Relaxed surfaces of MoPtO4 (I-4)

Miller indices refer to the conventional cell with roughly a = 6.6 Å, c = 4.2 Å. A slab's termination, or an adsorbate's site, needn't be the most stable one. Unless it was free, the lattice is the bulk crystal's, which may come from another functional.

A (110) slab (4 Mo, 16 O and 4 Pt atoms), relaxed in r2SCAN with the first 10 atoms held:
24
Lattice="4.2592 0 0 0 9.4497 0 0 0 24.0297" pbc="T T F"
O 3.169 3.496 10.406
O 1.04 8.221 10.406
O 3.219 0.753 10.881
O 1.09 5.478 10.881
Pt 3.194 2.362 12.015
Pt 1.065 7.087 12.015
O 3.219 3.971 13.148
O 1.09 8.696 13.148
O 3.169 1.229 13.624
O 1.04 5.954 13.624
O 3.348 9.367 7.966
Pt 3.318 7.53 8.106
O 2.993 5.734 8.463
O 0.977 3.816 8.624
O 1.187 1.229 9.161
Mo 0.047 0.092 9.632
Mo 2.05 4.649 9.613
Mo 4.18 4.8 14.417
Mo 2.177 9.358 14.397
O 3.317 8.221 14.868
O 3.107 5.634 15.406
O 0.863 3.716 15.567
Pt 1.188 1.919 15.924
O 1.218 0.083 16.064

A (110) slab (4 Mo, 16 O and 4 Pt atoms), relaxed in r2SCAN with the first 15 atoms held:
24
Lattice="4.2592 0 0 0 9.4497 0 0 0 24.0297" pbc="T T F"
O 3.348 9.367 6.716
Pt 3.318 7.53 6.856
O 2.993 5.734 7.213
O 0.977 3.816 7.374
O 1.187 1.229 7.911
Mo 0.047 0.092 8.382
Mo 2.05 4.649 8.363
O 3.169 3.496 9.156
O 1.04 8.221 9.156
O 3.219 0.753 9.631
O 1.09 5.478 9.631
Pt 3.194 2.362 10.765
Pt 1.065 7.087 10.765
O 3.219 3.971 11.898
O 1.09 8.696 11.898
O 3.206 1.222 12.338
O 0.959 6.018 12.361
Mo 2.177 9.385 13.132
Mo 4.143 4.828 13.164
O 3.307 8.259 13.653
O 3.043 5.643 14.141
O 0.851 3.762 14.318
Pt 1.234 1.972 14.645
O 1.209 0.141 14.797

A (110) slab with NO added as an adsorbate (8 Mo, 1 N, 33 O and 8 Pt atoms, net moment 3 μB), relaxed in r2SCAN with the first 30 atoms held:
50
Lattice="8.5183 0 0 0 9.4497 0 0 0 24.0297" pbc="T T F"
O 3.348 9.367 6.716
O 7.607 9.367 6.716
Pt 3.318 7.53 6.856
Pt 7.577 7.53 6.856
O 2.993 5.734 7.213
O 7.252 5.734 7.213
O 0.977 3.816 7.374
O 5.236 3.816 7.374
O 1.187 1.229 7.911
O 5.446 1.229 7.911
Mo 0.047 0.092 8.382
Mo 4.306 0.092 8.382
Mo 2.05 4.649 8.363
Mo 6.309 4.649 8.363
O 3.169 3.496 9.156
O 7.428 3.496 9.156
O 1.04 8.221 9.156
O 5.299 8.221 9.156
O 3.219 0.753 9.631
O 7.479 0.753 9.631
O 1.09 5.478 9.631
O 5.349 5.478 9.631
Pt 3.194 2.362 10.765
Pt 7.454 2.362 10.765
Pt 1.065 7.087 10.765
Pt 5.324 7.087 10.765
O 3.219 3.971 11.898
O 7.479 3.971 11.898
O 1.09 8.696 11.898
O 5.349 8.696 11.898
O 7.352 1.209 12.327
O 1.071 5.969 12.336
O 3.045 1.317 12.447
O 5.322 5.96 12.353
Mo 0.034 4.755 13.113
Mo 6.5 9.259 13.119
Mo 1.833 0.206 13.19
Mo 4.194 4.811 13.152
O 7.628 8.057 13.458
O 1.083 3.588 14.11
O 3.158 5.731 14.108
O 2.723 8.66 14.205
O 0.529 1.007 14.297
O 5.043 3.682 14.329
O 7.558 5.517 14.26
Pt 5.576 1.866 14.676
O 5.611 9.432 14.8
Pt 8.115 2.492 15.012
N 7.366 3.674 16.083
O 6.971 4.364 16.886

A (110) slab with NH3 added as an adsorbate (3 H, 8 Mo, 1 N, 32 O and 8 Pt atoms), relaxed in r2SCAN with the first 30 atoms held:
52
Lattice="8.5183 0 0 0 9.4497 0 0 0 24.0297" pbc="T T F"
O 3.348 9.367 6.716
O 7.607 9.367 6.716
Pt 3.318 7.53 6.856
Pt 7.577 7.53 6.856
O 2.993 5.734 7.213
O 7.252 5.734 7.213
O 0.977 3.816 7.374
O 5.236 3.816 7.374
O 1.187 1.229 7.911
O 5.446 1.229 7.911
Mo 0.047 0.092 8.382
Mo 4.306 0.092 8.382
Mo 2.05 4.649 8.363
Mo 6.309 4.649 8.363
O 3.169 3.496 9.156
O 7.428 3.496 9.156
O 1.04 8.221 9.156
O 5.299 8.221 9.156
O 3.219 0.753 9.631
O 7.479 0.753 9.631
O 1.09 5.478 9.631
O 5.349 5.478 9.631
Pt 3.194 2.362 10.765
Pt 7.454 2.362 10.765
Pt 1.065 7.087 10.765
Pt 5.324 7.087 10.765
O 3.219 3.971 11.898
O 7.479 3.971 11.898
O 1.09 8.696 11.898
O 5.349 8.696 11.898
O 5.242 5.94 12.295
O 3.293 1.237 12.364
O 7.486 1.165 12.357
O 0.877 5.982 12.353
Mo 2.096 0.097 13.112
Mo 4.129 4.854 13.149
Mo 6.378 9.292 13.213
Mo 8.283 4.931 13.293
O 7.545 8.205 13.76
Pt 7.983 2.177 14.039
O 6.942 5.641 14.024
O 3.073 5.819 14.032
O 2.957 8.458 14.065
O 1.115 1.073 14.281
O 0.629 3.634 14.436
Pt 5.584 2.117 14.479
O 4.926 3.866 14.504
O 5.412 0.208 14.733
H 1.649 6.281 15.023
N 0.646 6.138 15.1
H 0.166 7.031 15.062
H 0.428 5.687 15.979

A (110) slab (8 Mo, 32 O and 8 Pt atoms), relaxed in r2SCAN with the first 30 atoms held:
48
Lattice="8.5183 0 0 0 9.4497 0 0 0 24.0297" pbc="T T F"
O 3.348 9.367 6.716
O 7.607 9.367 6.716
Pt 3.318 7.53 6.856
Pt 7.577 7.53 6.856
O 2.993 5.734 7.213
O 7.252 5.734 7.213
O 0.977 3.816 7.374
O 5.236 3.816 7.374
O 1.187 1.229 7.911
O 5.446 1.229 7.911
Mo 0.047 0.092 8.382
Mo 4.306 0.092 8.382
Mo 2.05 4.649 8.363
Mo 6.309 4.649 8.363
O 3.169 3.496 9.156
O 7.428 3.496 9.156
O 1.04 8.221 9.156
O 5.299 8.221 9.156
O 3.219 0.753 9.631
O 7.479 0.753 9.631
O 1.09 5.478 9.631
O 5.349 5.478 9.631
Pt 3.194 2.362 10.765
Pt 7.454 2.362 10.765
Pt 1.065 7.087 10.765
Pt 5.324 7.087 10.765
O 3.219 3.971 11.898
O 7.479 3.971 11.898
O 1.09 8.696 11.898
O 5.349 8.696 11.898
O 3.271 1.121 12.249
O 0.939 5.99 12.349
O 7.356 1.311 12.428
O 5.198 5.99 12.365
Mo 2.24 9.347 13.091
Mo 6.321 0.027 13.159
Mo 8.414 4.817 13.176
Mo 4.099 4.862 13.198
O 3.324 8.166 13.574
O 7.375 8.374 13.859
O 7.313 5.645 14.138
O 2.937 5.718 14.053
O 0.851 3.783 14.408
O 5.289 0.703 14.59
O 1.448 0.423 14.747
Pt 1.921 2.249 14.662
Pt 4.324 2.334 14.692
O 5.001 4.075 14.682

A (110) slab with NH3 added as an adsorbate (3 H, 8 Mo, 1 N, 32 O and 8 Pt atoms), relaxed in r2SCAN with the first 30 atoms held:
52
Lattice="8.5183 0 0 0 9.4497 0 0 0 24.0297" pbc="T T F"
O 3.348 9.367 6.716
O 7.607 9.367 6.716
Pt 3.318 7.53 6.856
Pt 7.577 7.53 6.856
O 2.993 5.734 7.213
O 7.252 5.734 7.213
O 0.977 3.816 7.374
O 5.236 3.816 7.374
O 1.187 1.229 7.911
O 5.446 1.229 7.911
Mo 0.047 0.092 8.382
Mo 4.306 0.092 8.382
Mo 2.05 4.649 8.363
Mo 6.309 4.649 8.363
O 3.169 3.496 9.156
O 7.428 3.496 9.156
O 1.04 8.221 9.156
O 5.299 8.221 9.156
O 3.219 0.753 9.631
O 7.479 0.753 9.631
O 1.09 5.478 9.631
O 5.349 5.478 9.631
Pt 3.194 2.362 10.765
Pt 7.454 2.362 10.765
Pt 1.065 7.087 10.765
Pt 5.324 7.087 10.765
O 3.219 3.971 11.898
O 7.479 3.971 11.898
O 1.09 8.696 11.898
O 5.349 8.696 11.898
O 3.309 1.154 12.297
O 7.427 1.268 12.357
O 0.965 5.982 12.385
O 5.011 6.045 12.446
Mo 2.109 0.086 13.1
Mo 6.438 9.444 13.122
Mo 4.169 4.675 13.193
Mo 8.283 4.91 13.199
O 7.558 8.367 13.774
O 5.292 3.436 13.88
O 7.108 5.81 14.008
O 2.977 8.411 14.049
O 1.286 1.232 14.289
Pt 2.173 2.997 14.512
O 2.986 4.918 14.535
O 5.6 0.674 14.62
O 0.451 3.906 14.564
Pt 4.392 2.116 15.099
H 3.449 9.304 15.734
N 3.546 0.699 16.312
H 2.622 0.963 16.636
H 4.138 0.488 17.109

A (110) slab (8 Mo, 32 O and 8 Pt atoms), relaxed in r2SCAN with the first 30 atoms held:
48
Lattice="8.5183 0 0 0 9.4497 0 0 0 24.0297" pbc="T T F"
O 3.348 9.367 6.716
O 7.607 9.367 6.716
Pt 3.318 7.53 6.856
Pt 7.577 7.53 6.856
O 2.993 5.734 7.213
O 7.252 5.734 7.213
O 0.977 3.816 7.374
O 5.236 3.816 7.374
O 1.187 1.229 7.911
O 5.446 1.229 7.911
Mo 0.047 0.092 8.382
Mo 4.306 0.092 8.382
Mo 2.05 4.649 8.363
Mo 6.309 4.649 8.363
O 3.169 3.496 9.156
O 7.428 3.496 9.156
O 1.04 8.221 9.156
O 5.299 8.221 9.156
O 3.219 0.753 9.631
O 7.479 0.753 9.631
O 1.09 5.478 9.631
O 5.349 5.478 9.631
Pt 3.194 2.362 10.765
Pt 7.454 2.362 10.765
Pt 1.065 7.087 10.765
Pt 5.324 7.087 10.765
O 3.219 3.971 11.898
O 7.479 3.971 11.898
O 1.09 8.696 11.898
O 5.349 8.696 11.898
O 3.36 1.109 12.257
O 7.289 1.336 12.411
O 1.102 5.925 12.356
O 4.904 6.183 12.466
Mo 2.171 0.045 13.095
Mo 6.334 0.02 13.165
Mo 3.971 4.865 13.206
Mo 8.356 4.891 13.165
O 7.485 8.434 13.812
O 7.226 5.881 13.918
O 3.034 8.291 13.907
O 5.316 3.955 14.078
O 1.449 1.21 14.332
O 0.456 3.798 14.477
Pt 2.261 2.993 14.567
O 2.824 4.983 14.593
O 5.34 0.59 14.667
Pt 4.643 2.33 14.776
